Relaxed structures: I4/mmm Ba2SnO4(001) on 6H SiC(10-10)

5 cells of Ba2SnO4(001) on 2 of SiC(10-10), with [1-10] along [1-210]; the film is strained by +4.9% and +3.0% in the plane and −2.4% along its normal. The learned potential PET-MAD placed the film on the substrate, for up to three pairs of terminations. DFT then relaxed up to 6 Å on each side of the interface, with the rest of the substrate held and the rest of the film rigid, and the same atoms of each slab alone.

The strained slab of I4/mmm Ba2SnO4(001) alone (30 Ba, 60 O and 15 Sn atoms), relaxed in r2SCAN+rVV10:
105
Lattice="-6.1485 0 0 -3.0743 -15.0858 0 0 0 30.24" pbc="T T F"
O -4.211 -12.3 6.641
O -7.003 -9.125 6.637
O -3.938 -6.233 6.649
O -1.142 -3.173 6.634
O -3.837 -0.109 6.652
Ba -6.997 -12.261 6.799
Ba -4.098 -9.153 6.805
Ba -7.164 -6.215 6.807
Ba -3.915 -3.176 6.8
Ba -1.055 -0.131 6.801
O -2.495 -10.714 8.545
O -5.561 -1.663 8.545
O -8.637 -13.73 8.587
Sn -4.022 -12.222 8.636
Sn -7.109 -9.208 8.637
O -5.565 -4.677 8.574
Sn -0.945 -3.169 8.629
O -5.564 -10.709 8.669
O -5.561 -7.687 8.68
O -2.491 -7.704 8.678
Sn -4.033 -6.184 8.654
O -2.492 -4.684 8.698
O -2.493 -1.662 8.722
Sn -4.032 -0.154 8.65
O -5.568 -13.729 8.764
Ba -7.137 -12.207 10.519
Ba -4.019 -9.216 10.52
Ba -7.091 -6.18 10.521
Ba -4.062 -3.168 10.52
Ba -0.916 -0.161 10.519
O -3.93 -12.183 10.668
O -7.14 -9.245 10.67
O -4.066 -6.163 10.684
O -0.857 -3.169 10.662
O -4.145 -0.18 10.679
O -7.103 -12.223 13.088
O -4.029 -9.206 13.088
O -7.103 -6.189 13.088
O -4.029 -3.172 13.088
O -0.954 -0.155 13.088
Ba -4.029 -12.22 13.249
Ba -7.104 -9.203 13.249
Ba -4.029 -6.186 13.249
Ba -0.955 -3.169 13.249
Ba -4.029 -0.152 13.249
O -8.64 -13.732 15.122
O -5.567 -13.73 15.121
Sn -7.103 -12.222 15.121
O -5.566 -10.714 15.122
O -2.493 -10.713 15.121
Sn -4.029 -9.205 15.121
O -5.567 -7.696 15.121
O -2.491 -7.697 15.122
Sn -7.103 -6.188 15.121
O -5.565 -4.68 15.122
O -2.493 -4.679 15.121
Sn -4.029 -3.171 15.121
O -5.567 -1.662 15.121
O -2.491 -1.663 15.122
Sn -0.955 -0.154 15.121
Ba -4.028 -12.221 16.993
Ba -7.102 -9.204 16.993
Ba -4.028 -6.187 16.993
Ba -0.954 -3.17 16.993
Ba -4.028 -0.152 16.993
O -7.104 -12.223 17.155
O -4.029 -9.206 17.155
O -7.104 -6.189 17.155
O -4.029 -3.171 17.155
O -0.955 -0.154 17.155
O -4.027 -12.219 19.56
O -7.101 -9.202 19.56
O -4.027 -6.185 19.56
O -0.953 -3.168 19.56
O -4.027 -0.151 19.56
Ba -7.107 -12.222 19.722
Ba -4.033 -9.205 19.722
Ba -7.107 -6.188 19.722
Ba -4.033 -3.171 19.722
Ba -0.959 -0.153 19.722
O -8.641 -13.732 21.591
O -5.566 -13.73 21.592
Sn -4.027 -12.222 21.594
O -5.567 -10.715 21.591
O -2.491 -10.713 21.592
Sn -7.101 -9.205 21.594
O -5.566 -7.696 21.592
O -2.493 -7.698 21.591
Sn -4.027 -6.188 21.594
O -5.567 -4.681 21.591
O -2.491 -4.679 21.592
Sn -0.953 -3.17 21.594
O -5.566 -1.661 21.592
O -2.493 -1.664 21.591
Sn -4.027 -0.153 21.594
Ba -7.097 -12.222 23.452
Ba -4.022 -9.205 23.452
Ba -7.097 -6.188 23.452
Ba -4.022 -3.171 23.452
Ba -0.948 -0.154 23.452
O -4.031 -12.223 23.602
O -7.106 -9.206 23.602
O -4.031 -6.189 23.602
O -0.957 -3.172 23.602
O -4.031 -0.155 23.602

The interface (30 Ba, 84 C, 60 O, 84 Si and 15 Sn atoms), relaxed in r2SCAN+rVV10:
273
Lattice="-6.1485 0 0 -3.0743 -15.0858 0 0 0 51.2" pbc="T T F"
Si -6.157 -2.299 6.596
Si -3.083 -2.299 6.596
C -4.618 -3.287 7.171
C -1.543 -3.287 7.171
Si -4.619 -5.105 7.417
Si -1.544 -5.105 7.417
C -7.687 -9.13 7.918
C -4.613 -9.13 7.918
C -6.155 -5.978 7.89
C -3.081 -5.978 7.89
Si -6.147 -15.07 8.125
Si -3.073 -15.07 8.125
C -6.15 -13.272 8.123
C -3.076 -13.272 8.123
Si -6.151 -8.078 8.146
Si -3.077 -8.078 8.146
Si -7.688 -12.504 8.728
Si -4.613 -12.504 8.728
C -7.687 -10.386 8.839
C -4.613 -10.386 8.839
Si -4.612 -2.561 9.01
Si -1.537 -2.561 9.01
C -4.61 -0.69 8.951
C -1.536 -0.69 8.951
Si -6.15 -10.034 9.926
Si -3.075 -10.034 9.926
Si -6.149 -5.09 9.887
Si -3.075 -5.09 9.887
C -6.148 -3.205 9.851
C -3.074 -3.205 9.851
C -6.148 -8.171 10.003
C -3.074 -8.171 10.003
Si -7.685 -15.025 10.723
Si -4.61 -15.025 10.723
C -7.685 -13.123 10.679
C -4.611 -13.123 10.679
C -4.612 -5.673 10.739
C -1.537 -5.673 10.739
Si -7.686 -7.56 10.8
Si -4.612 -7.56 10.8
Si -6.149 -12.573 11.605
Si -3.074 -12.573 11.605
C -6.148 -0.611 11.614
C -3.073 -0.611 11.614
C -6.149 -10.698 11.659
C -3.074 -10.698 11.659
Si -6.149 -2.501 11.651
Si -3.075 -2.501 11.651
Si -7.686 -10.055 12.534
Si -4.611 -10.055 12.534
C -7.686 -8.17 12.534
C -4.611 -8.17 12.534
Si -4.611 -5.024 12.534
Si -1.537 -5.024 12.534
C -4.611 -3.138 12.534
C -1.537 -3.138 12.534
Si -6.148 -15.082 13.422
Si -3.074 -15.082 13.422
C -6.149 -13.191 13.422
C -3.074 -13.191 13.422
Si -6.148 -7.539 13.422
Si -3.074 -7.539 13.422
C -6.148 -5.648 13.422
C -3.074 -5.648 13.422
Si -7.686 -12.566 14.309
Si -4.611 -12.566 14.309
C -7.686 -10.681 14.309
C -4.611 -10.681 14.309
Si -4.611 -2.512 14.309
Si -1.537 -2.512 14.309
C -4.611 -0.627 14.309
C -1.537 -0.627 14.309
Si -6.148 -10.055 15.196
Si -3.074 -10.055 15.196
C -6.148 -8.17 15.196
C -3.074 -8.17 15.196
Si -6.148 -5.024 15.196
Si -3.074 -5.024 15.196
C -6.148 -3.138 15.196
C -3.074 -3.138 15.196
Si -7.686 -15.082 16.084
Si -4.611 -15.082 16.084
C -7.686 -13.191 16.084
C -4.611 -13.191 16.084
Si -4.611 -7.539 16.084
Si -1.537 -7.539 16.084
C -4.611 -5.648 16.084
C -1.537 -5.648 16.084
Si -6.149 -12.566 16.971
Si -3.074 -12.566 16.971
C -6.148 -10.681 16.971
C -3.074 -10.681 16.971
Si -6.148 -2.512 16.971
Si -3.074 -2.512 16.971
C -6.148 -0.627 16.971
C -3.074 -0.627 16.971
Si -7.686 -10.055 17.859
Si -4.611 -10.055 17.859
C -7.686 -8.17 17.859
C -4.611 -8.17 17.859
Si -4.611 -5.024 17.859
Si -1.537 -5.024 17.859
C -4.611 -3.138 17.859
C -1.537 -3.138 17.859
Si -6.148 -15.082 18.746
Si -3.074 -15.082 18.746
C -6.149 -13.191 18.746
C -3.074 -13.191 18.746
Si -6.148 -7.539 18.746
Si -3.074 -7.539 18.746
C -6.148 -5.648 18.746
C -3.074 -5.648 18.746
Si -7.686 -12.566 19.634
Si -4.611 -12.566 19.634
C -7.686 -10.681 19.634
C -4.611 -10.681 19.634
Si -4.611 -2.512 19.634
Si -1.537 -2.512 19.634
C -4.611 -0.627 19.634
C -1.537 -0.627 19.634
Si -6.145 -10.062 20.515
Si -3.074 -10.064 20.515
C -6.153 -8.16 20.53
C -3.072 -8.164 20.52
C -3.085 -3.141 20.548
Si -6.161 -5.011 20.581
Si -3.064 -5.011 20.578
C -6.139 -3.139 20.552
Si -4.612 -15.06 21.347
C -7.688 -13.206 21.416
C -4.608 -13.194 21.395
Si -4.606 -7.539 21.409
Si -1.548 -7.486 21.419
Si -4.615 -0.004 21.375
C -4.611 -5.618 21.493
C -1.541 -5.582 21.515
C -3.053 -0.594 22.148
C -6.176 -0.587 22.164
Si -6.137 -12.655 22.301
Si -3.084 -12.653 22.317
C -6.123 -10.759 22.276
C -3.066 -10.757 22.284
Si -6.196 -2.452 22.327
Si -3.033 -2.454 22.321
Si -7.664 -10.112 23.088
Si -4.592 -10.114 23.148
C -7.708 -8.24 23.114
C -4.595 -8.232 23.159
Si -4.599 -5.439 23.396
C -1.544 -2.913 23.357
C -4.613 -2.459 23.365
Si -1.551 -4.996 23.482
Si -6.18 -7.637 24.009
Si -0.1 -0.354 24.021
Si -2.993 -0.338 23.99
C -6.109 -13.404 24.119
Si -3.048 -7.678 24.114
C -3.131 -13.4 24.186
C -6.169 -5.791 24.198
C -3.058 -5.803 24.223
C -4.618 -1.307 24.184
C -1.553 -1.401 24.559
Si -7.675 -12.614 24.717
C -7.662 -10.771 24.888
C -4.588 -10.701 24.961
Si -4.657 -12.656 25.1
Si -6.19 -9.689 25.302
Si -2.997 -9.87 25.653
O -4.731 -13.051 26.668
Ba -4.99 -4.688 27.208
O -2.811 -9.919 27.282
Ba -2.034 -1.741 27.437
Ba -1.992 -7.191 27.529
O -2.33 -4.433 27.65
O -5.444 -1.351 27.63
Ba -8.534 -13.747 27.717
O -5.332 -7.34 27.684
Ba -5.334 -10.418 27.996
O -6.976 -12.008 29.374
O -6.877 -14.935 29.562
O -3.912 -14.904 29.581
O -3.811 -11.977 29.554
O -7.002 -8.977 29.568
Sn -2.235 -4.418 29.646
Sn -5.302 -1.507 29.59
Sn -5.399 -13.489 29.727
Sn -2.335 -10.419 29.683
Sn -5.294 -7.364 29.654
O -6.87 -5.917 29.667
O -3.752 -5.946 29.693
O -3.785 -2.92 29.66
O -0.741 -2.899 29.676
O -3.873 -9.012 29.823
Ba -2.263 -1.446 31.449
Ba -8.432 -13.493 31.498
Ba -2.228 -7.384 31.482
Ba -5.339 -4.412 31.455
Ba -5.444 -10.427 31.569
O -5.347 -1.317 31.614
O -5.461 -13.336 31.718
O -2.172 -10.594 31.695
O -5.443 -7.466 31.668
O -2.251 -4.398 31.682
O -8.427 -13.459 34.084
O -5.353 -10.442 34.084
O -2.278 -7.424 34.084
O -5.353 -4.407 34.084
O -2.278 -1.39 34.084
Ba -5.354 -13.456 34.246
Ba -2.279 -10.439 34.246
Ba -5.353 -7.421 34.246
Ba -2.279 -4.404 34.246
Ba -5.353 -1.387 34.246
O -6.891 -14.966 36.118
O -3.815 -14.967 36.118
Sn -8.427 -13.458 36.118
O -6.889 -11.95 36.118
O -3.817 -11.949 36.118
Sn -5.353 -10.441 36.118
O -6.891 -8.931 36.118
O -3.815 -8.933 36.118
Sn -2.279 -7.423 36.118
O -6.889 -5.915 36.118
O -3.817 -5.914 36.118
Sn -5.353 -4.406 36.118
O -3.815 -2.898 36.118
O -0.742 -2.897 36.118
Sn -2.279 -1.389 36.118
Ba -5.352 -13.456 37.989
Ba -2.278 -10.439 37.989
Ba -5.352 -7.422 37.989
Ba -2.278 -4.405 37.989
Ba -5.352 -1.388 37.989
O -8.428 -13.458 38.152
O -5.353 -10.441 38.152
O -2.279 -7.424 38.152
O -5.353 -4.407 38.152
O -2.279 -1.389 38.152
O -5.351 -13.455 40.556
O -2.277 -10.438 40.556
O -5.351 -7.42 40.556
O -2.277 -4.403 40.556
O -5.351 -1.386 40.556
Ba -8.431 -13.457 40.719
Ba -5.357 -10.44 40.719
Ba -2.283 -7.423 40.719
Ba -5.357 -4.406 40.719
Ba -2.283 -1.389 40.719
O -6.89 -14.965 42.589
O -3.817 -14.968 42.588
Sn -5.351 -13.457 42.591
O -6.891 -11.95 42.588
O -3.815 -11.948 42.589
Sn -2.277 -10.44 42.591
O -6.89 -8.931 42.589
O -3.817 -8.933 42.588
Sn -5.351 -7.423 42.591
O -6.891 -5.916 42.588
O -3.815 -5.914 42.589
Sn -2.277 -4.406 42.591
O -3.817 -2.899 42.588
O -0.741 -2.897 42.589
Sn -5.351 -1.389 42.591
Ba -8.421 -13.458 44.448
Ba -5.346 -10.44 44.448
Ba -2.272 -7.423 44.448
Ba -5.346 -4.406 44.448
Ba -2.272 -1.389 44.448
O -5.355 -13.459 44.598
O -2.281 -10.442 44.598
O -5.355 -7.424 44.598
O -2.281 -4.407 44.598
O -5.355 -1.39 44.598

The interface (30 Ba, 84 C, 60 O, 84 Si and 15 Sn atoms), relaxed in r2SCAN+rVV10:
273
Lattice="-6.1485 0 0 -3.0743 -15.0858 0 0 0 51.2" pbc="T T F"
C -7.684 -13.273 6.728
C -4.61 -13.273 6.728
Si -7.686 -14.983 6.799
Si -4.612 -14.983 6.799
Si -6.148 -12.534 7.37
Si -3.074 -12.534 7.37
C -6.148 -0.744 7.381
C -3.074 -0.744 7.381
Si -6.15 -2.596 7.479
Si -3.076 -2.596 7.479
C -6.151 -10.738 7.604
C -3.076 -10.738 7.604
Si -7.688 -9.983 8.217
Si -4.613 -9.983 8.217
C -4.612 -3.194 8.35
C -1.538 -3.194 8.35
C -7.689 -8.182 8.471
C -4.614 -8.182 8.471
Si -4.614 -5.052 8.491
Si -1.54 -5.052 8.491
Si -6.151 -7.586 9.189
Si -3.077 -7.586 9.189
Si -6.148 -15.056 9.263
Si -3.073 -15.056 9.263
C -6.147 -13.207 9.252
C -3.073 -13.207 9.252
C -6.151 -5.668 9.262
C -3.077 -5.668 9.262
Si -7.684 -12.552 10.108
Si -4.61 -12.552 10.108
C -7.685 -10.683 10.132
C -4.611 -10.683 10.132
Si -4.612 -2.52 10.149
Si -1.538 -2.52 10.149
C -4.611 -0.653 10.104
C -1.536 -0.653 10.104
Si -6.149 -10.056 10.992
Si -3.074 -10.056 10.992
C -6.149 -8.164 11.037
C -3.075 -8.164 11.037
C -6.149 -3.154 11.01
C -3.075 -3.154 11.01
Si -6.15 -5.039 11.056
Si -3.076 -5.039 11.056
Si -7.685 -15.067 11.907
Si -4.611 -15.067 11.907
C -7.685 -13.194 11.904
C -4.611 -13.194 11.904
Si -7.687 -7.566 11.897
Si -4.612 -7.566 11.897
C -4.613 -5.655 11.905
C -1.539 -5.655 11.905
Si -6.149 -12.566 12.789
Si -3.074 -12.566 12.789
C -6.148 -10.681 12.789
C -3.074 -10.681 12.789
Si -6.148 -2.512 12.789
Si -3.074 -2.512 12.789
C -6.148 -0.627 12.789
C -3.074 -0.627 12.789
Si -7.686 -10.055 13.677
Si -4.611 -10.055 13.677
C -7.686 -8.17 13.677
C -4.611 -8.17 13.677
Si -4.611 -5.024 13.677
Si -1.537 -5.024 13.677
C -4.611 -3.138 13.677
C -1.537 -3.138 13.677
Si -6.148 -15.082 14.564
Si -3.074 -15.082 14.564
C -6.149 -13.191 14.564
C -3.074 -13.191 14.564
Si -6.148 -7.539 14.564
Si -3.074 -7.539 14.564
C -6.148 -5.648 14.564
C -3.074 -5.648 14.564
Si -7.686 -12.566 15.452
Si -4.611 -12.566 15.452
C -7.686 -10.681 15.452
C -4.611 -10.681 15.452
Si -4.611 -2.512 15.452
Si -1.537 -2.512 15.452
C -4.611 -0.627 15.452
C -1.537 -0.627 15.452
Si -6.148 -10.055 16.339
Si -3.074 -10.055 16.339
C -6.148 -8.17 16.339
C -3.074 -8.17 16.339
Si -6.148 -5.024 16.339
Si -3.074 -5.024 16.339
C -6.148 -3.138 16.339
C -3.074 -3.138 16.339
Si -7.686 -15.082 17.227
Si -4.611 -15.082 17.227
C -7.686 -13.191 17.227
C -4.611 -13.191 17.227
Si -4.611 -7.539 17.227
Si -1.537 -7.539 17.227
C -4.611 -5.648 17.227
C -1.537 -5.648 17.227
Si -6.149 -12.566 18.114
Si -3.074 -12.566 18.114
C -6.148 -10.681 18.114
C -3.074 -10.681 18.114
Si -6.148 -2.512 18.114
Si -3.074 -2.512 18.114
C -6.148 -0.627 18.114
C -3.074 -0.627 18.114
Si -7.686 -10.055 19.002
Si -4.611 -10.055 19.002
C -7.686 -8.17 19.002
C -4.611 -8.17 19.002
Si -4.611 -5.024 19.002
Si -1.537 -5.024 19.002
C -4.611 -3.138 19.002
C -1.537 -3.138 19.002
C -6.149 -13.195 19.881
C -3.076 -13.201 19.88
Si -6.15 -7.528 19.885
Si -3.072 -7.531 19.896
C -6.15 -5.647 19.881
C -3.072 -5.65 19.884
Si -6.15 -0.021 19.901
Si -3.074 -0.017 19.898
Si -7.69 -12.579 20.731
Si -4.61 -12.581 20.737
C -7.684 -10.702 20.777
C -4.61 -10.7 20.799
Si -4.607 -2.512 20.812
Si -1.539 -2.511 20.812
C -4.611 -0.624 20.77
C -1.538 -0.622 20.772
Si -6.152 -10.067 21.654
Si -3.068 -10.066 21.661
C -6.153 -8.201 21.673
C -3.066 -8.194 21.697
Si -6.15 -4.994 21.672
Si -3.072 -5.008 21.679
C -6.147 -3.112 21.69
C -3.073 -3.129 21.688
C -7.694 -13.234 22.508
C -4.615 -13.224 22.52
Si -7.662 -7.497 22.549
Si -4.63 -7.526 22.54
C -4.621 -5.661 22.496
C -1.526 -5.638 22.534
Si -4.597 -0.039 22.605
Si -1.556 -0.033 22.606
Si -6.16 -12.647 23.271
Si -3.076 -12.686 23.358
C -6.152 -0.577 23.386
C -3.076 -0.589 23.422
C -6.153 -10.795 23.515
C -3.068 -10.789 23.508
Si -3.065 -2.454 23.584
Si -6.158 -2.443 23.615
Si -7.689 -10.015 24.092
C -4.61 -3.182 24.241
C -4.648 -8.264 24.323
Si -4.644 -5.019 24.333
C -1.539 -3.145 24.308
Si -4.604 -10.134 24.407
C -7.633 -8.246 24.414
Si -1.505 -4.981 24.418
Si -3.098 -7.449 24.779
C -3.082 -5.749 24.989
C -6.139 -5.705 25.11
Si -6.066 -7.481 25.346
O -5.991 -7.994 26.882
Ba -2.466 -1.447 27.357
Ba -8.815 -13.622 27.532
O -5.434 -13.447 27.495
O -2.462 -10.382 27.489
Ba -5.678 -4.128 27.503
Ba -5.595 -10.592 27.62
O -2.34 -4.176 27.579
O -5.787 -1.395 27.567
Ba -2.425 -7.454 27.795
O -4.132 -5.968 29.295
O -7.151 -14.949 29.413
O -4.113 -8.89 29.423
O -7.063 -5.996 29.438
Sn -5.608 -13.494 29.482
O -7.129 -11.959 29.505
O -4.037 -11.943 29.539
Sn -2.504 -10.495 29.476
Sn -2.518 -4.329 29.514
O -4.056 -14.946 29.58
O -7.052 -8.899 29.563
Sn -5.576 -7.43 29.612
O -4.059 -2.871 29.555
Sn -5.606 -1.371 29.557
O -0.967 -2.889 29.753
Ba -8.646 -13.473 31.362
Ba -5.573 -10.493 31.366
Ba -2.539 -7.43 31.409
Ba -5.547 -4.419 31.361
Ba -2.562 -1.31 31.358
O -5.655 -13.453 31.524
O -2.534 -10.361 31.498
O -2.617 -4.607 31.5
O -5.477 -7.363 31.611
O -5.479 -1.282 31.577
O -8.66 -13.458 33.956
O -5.586 -10.441 33.956
O -2.511 -7.423 33.956
O -5.586 -4.406 33.956
O -2.511 -1.389 33.956
Ba -5.587 -13.455 34.117
Ba -2.512 -10.438 34.117
Ba -5.587 -7.42 34.117
Ba -2.512 -4.403 34.117
Ba -5.587 -1.386 34.117
O -7.124 -14.965 35.99
O -4.048 -14.966 35.99
Sn -8.661 -13.457 35.99
O -7.123 -11.949 35.99
O -4.05 -11.948 35.99
Sn -5.586 -10.44 35.99
O -7.124 -8.931 35.99
O -4.048 -8.932 35.99
Sn -2.512 -7.423 35.99
O -7.123 -5.915 35.99
O -4.05 -5.913 35.99
Sn -5.586 -4.405 35.99
O -4.048 -2.897 35.99
O -0.975 -2.896 35.99
Sn -2.512 -1.388 35.99
Ba -5.585 -13.456 37.861
Ba -2.511 -10.438 37.861
Ba -5.585 -7.421 37.861
Ba -2.511 -4.404 37.861
Ba -5.585 -1.387 37.861
O -8.661 -13.457 38.024
O -5.587 -10.44 38.024
O -2.512 -7.423 38.024
O -5.587 -4.406 38.024
O -2.512 -1.389 38.024
O -5.584 -13.454 40.428
O -2.51 -10.437 40.428
O -5.584 -7.419 40.428
O -2.51 -4.402 40.428
O -5.584 -1.385 40.428
Ba -8.664 -13.457 40.59
Ba -5.59 -10.44 40.59
Ba -2.516 -7.422 40.59
Ba -5.59 -4.405 40.59
Ba -2.516 -1.388 40.59
O -7.123 -14.964 42.461
O -4.05 -14.967 42.46
Sn -5.584 -13.456 42.463
O -7.124 -11.95 42.46
O -4.048 -11.947 42.461
Sn -2.51 -10.439 42.463
O -7.123 -8.93 42.461
O -4.05 -8.932 42.46
Sn -5.584 -7.422 42.463
O -7.124 -5.915 42.46
O -4.048 -5.913 42.461
Sn -2.51 -4.405 42.463
O -4.05 -2.898 42.46
O -0.974 -2.896 42.461
Sn -5.584 -1.388 42.463
Ba -8.654 -13.457 44.32
Ba -5.579 -10.44 44.32
Ba -2.505 -7.422 44.32
Ba -5.579 -4.405 44.32
Ba -2.505 -1.388 44.32
O -5.588 -13.458 44.47
O -2.514 -10.441 44.47
O -5.588 -7.423 44.47
O -2.514 -4.406 44.47
O -5.588 -1.389 44.47
